Relaxed crystal structures

Fe3Co4Be (Im-3m), relaxed in PBE:
{"group": "Im-3m", "cell": {"a": 5.586}, "sites": [["Be", "2a", 0, 0, 0], ["Fe", "6b", 0, 0.5, 0.5], ["Co", "8c", 0.25, 0.25, 0.25]]}
